Relaxed point defects in Mn2Al13 (P-1)

Each is one defect in a periodic cell, named by the atoms that it adds and removes. Nearby atoms may have rearranged, and its site needn't be the most stable one. Unless it was free, the lattice is the bulk crystal's, which may come from another functional.

One Mn vacancy (Al78Mn11, net moment 2 μB), relaxed in r2SCAN:
89
Lattice="8.2147 -6.6151 -0.1508 -6.3347 -4.6878 7.0483 -11.1141 -24.8109 6.6749" pbc="T T T"
Al 0.725 -6.54 1.217
Al 5.67 -6.491 1.189
Al 3.063 -10.614 1.561
Al -0.223 -3.908 1.917
Al 0.637 -9.257 2.179
Al 5.503 -9.159 2.179
Al -1.809 -7.924 2.375
Al 3.028 -7.89 2.379
Al 0.567 -11.867 2.972
Al -2.767 -5.199 3.096
Al 1.459 -19.534 3.516
Al -1.846 -12.941 3.638
Al 3.037 -12.808 3.597
Al -0.281 -6.168 3.783
Al -4.378 -16.933 4.348
Al 0.503 -16.878 4.302
Al 2.156 -10.138 4.349
Al -6.813 -15.578 4.446
Al -2.76 -10.239 4.421
Al -0.336 -8.858 4.539
Al -2.038 -15.643 4.571
Al -5.257 -8.889 4.552
Al -1.089 -20.864 4.697
Al 0.443 -14.174 4.851
Al -4.412 -14.125 4.893
Al -2.807 -7.489 4.957
Al -2.035 -18.304 5.399
Al -6.884 -18.239 5.459
Al -5.361 -11.515 5.595
Al -0.478 -11.533 5.555
Al -5.182 -27.113 6.153
Mn -9.734 -22.795 6.315
Mn -4.841 -22.733 6.313
Al -8.496 -20.449 6.289
Al -3.61 -20.397 6.292
Mn -8.163 -16.066 6.428
Al -6.905 -13.704 6.433
Al -2.062 -13.683 6.427
Al -5.324 -7.028 6.508
Al -6.212 -24.78 6.624
Mn -6.551 -9.358 6.564
Mn -1.657 -9.313 6.563
Al -9.501 -18.125 6.842
Al -4.533 -18.036 6.847
Al 0.259 -18.004 6.803
Al 1.876 -11.318 6.862
Al -3.907 -29.118 7.021
Mn -7.583 -26.835 6.985
Mn -2.665 -26.783 7.026
Al -3.031 -11.337 6.967
Al -2.334 -22.42 7.141
Mn -1.066 -20.107 7.122
Al -5.567 -15.729 7.089
Al -7.226 -22.444 7.188
Mn -5.99 -20.117 7.155
Al -0.71 -15.681 7.239
Mn 0.509 -13.355 7.238
Mn -4.421 -13.33 7.274
Al -4.06 -9.018 7.419
Al -8.767 -24.65 7.968
Al -3.879 -24.612 7.997
Al -2.208 -17.973 8.138
Al -7.116 -17.906 8.098
Al -6.432 -28.685 8.586
Al -9.726 -22.041 8.727
Al -4.831 -21.979 8.722
Al -8.109 -15.339 8.838
Al -8.873 -27.273 9.028
Al -4.002 -27.284 9.004
Al -6.447 -25.934 9.133
Al -2.356 -20.596 9.147
Al -11.379 -26.008 9.158
Al -7.304 -20.555 9.216
Al -9.792 -19.333 9.35
Al -4.863 -19.263 9.288
Al -8.975 -29.967 9.803
Al -12.264 -23.324 9.927
Al -7.355 -23.297 9.887
Al -10.662 -16.639 10.05
Al -6.478 -30.94 10.434
Al -9.784 -24.308 10.538
Al -12.291 -28.288 11.194
Al -7.367 -28.286 11.208
Al -14.76 -26.992 11.358
Al -9.868 -26.965 11.354
Al -9.029 -32.241 11.669
Al -12.327 -25.56 11.79
Al -14.887 -29.652 12.343
Al -9.969 -29.61 12.38

One Al vacancy (Al77Mn12, net moment 0.8 μB), relaxed in r2SCAN:
89
Lattice="8.2147 -6.6151 -0.1508 -6.3347 -4.6878 7.0483 -11.1141 -24.8109 6.6749" pbc="T T T"
Al 0.77 -6.528 1.206
Al 5.689 -6.455 1.198
Al 3.104 -10.555 1.814
Al -0.221 -3.895 1.909
Al 0.623 -9.185 2.225
Al 5.537 -9.12 2.195
Al -1.859 -7.898 2.398
Al 3.043 -7.836 2.383
Al 0.542 -11.854 3.003
Al -2.759 -5.192 3.121
Al 1.463 -19.553 3.502
Al -1.844 -13.015 3.626
Al 3.037 -12.825 3.633
Al -0.274 -6.156 3.762
Al -4.162 -16.781 4.183
Al 0.51 -16.907 4.347
Al -6.798 -15.642 4.447
Al -2.781 -10.213 4.441
Al 2.127 -10.13 4.402
Al -5.275 -8.9 4.55
Al -0.36 -8.836 4.554
Al -1.082 -20.813 4.726
Al 0.455 -14.204 4.82
Al -4.359 -14.144 4.829
Al -2.83 -7.478 4.985
Al -2.017 -18.157 5.44
Al -7.019 -18.267 5.463
Al -5.339 -11.544 5.586
Al -0.463 -11.522 5.554
Al -5.208 -27.082 6.156
Mn -9.735 -22.774 6.323
Mn -4.851 -22.69 6.32
Al -8.529 -20.442 6.311
Al -3.586 -20.368 6.305
Al -1.994 -13.709 6.299
Mn -8.157 -16.063 6.444
Mn -3.25 -15.961 6.429
Al -6.903 -13.732 6.394
Al -5.326 -7.031 6.517
Al -1.329 -24.716 6.63
Mn -6.547 -9.379 6.569
Mn -1.645 -9.32 6.563
Al -6.237 -24.731 6.656
Al -4.637 -18.044 6.667
Al 1.885 -11.306 6.886
Al -3.906 -29.084 7.019
Mn -7.593 -26.794 7.003
Mn -2.716 -26.732 6.973
Al -7.927 -11.405 6.99
Al -2.987 -11.379 6.952
Mn -1.075 -20.073 7.142
Al -2.332 -22.389 7.167
Mn -6.004 -20.101 7.173
Al -0.728 -15.675 7.246
Mn 0.514 -13.35 7.232
Al -7.222 -22.385 7.268
Al -5.655 -15.739 7.32
Mn -4.378 -13.427 7.262
Al -4.038 -9.033 7.393
Al -8.778 -24.605 8.009
Al -3.886 -24.567 7.978
Al -7.175 -17.934 8.114
Al -2.31 -17.886 8.105
Al -6.425 -28.656 8.578
Al -9.7 -21.955 8.679
Al -4.841 -21.926 8.749
Al -8.149 -15.336 8.872
Al -8.901 -27.284 9.01
Al -4.011 -27.216 8.976
Al -2.382 -20.538 9.148
Al -11.368 -25.963 9.176
Al -6.475 -25.937 9.158
Al -4.859 -19.175 9.241
Al -9.806 -19.311 9.265
Al -7.317 -20.448 9.419
Al -8.966 -29.953 9.792
Al -7.363 -23.229 9.94
Al -12.258 -23.231 9.976
Al -10.654 -16.619 10.054
Al -6.471 -30.924 10.425
Al -9.787 -24.24 10.586
Al -12.287 -28.27 11.201
Al -7.39 -28.226 11.185
Al -14.765 -26.988 11.366
Al -9.867 -26.91 11.355
Al -9.032 -32.218 11.652
Al -12.329 -25.535 11.797
Al -14.897 -29.642 12.371
Al -10.001 -29.579 12.353
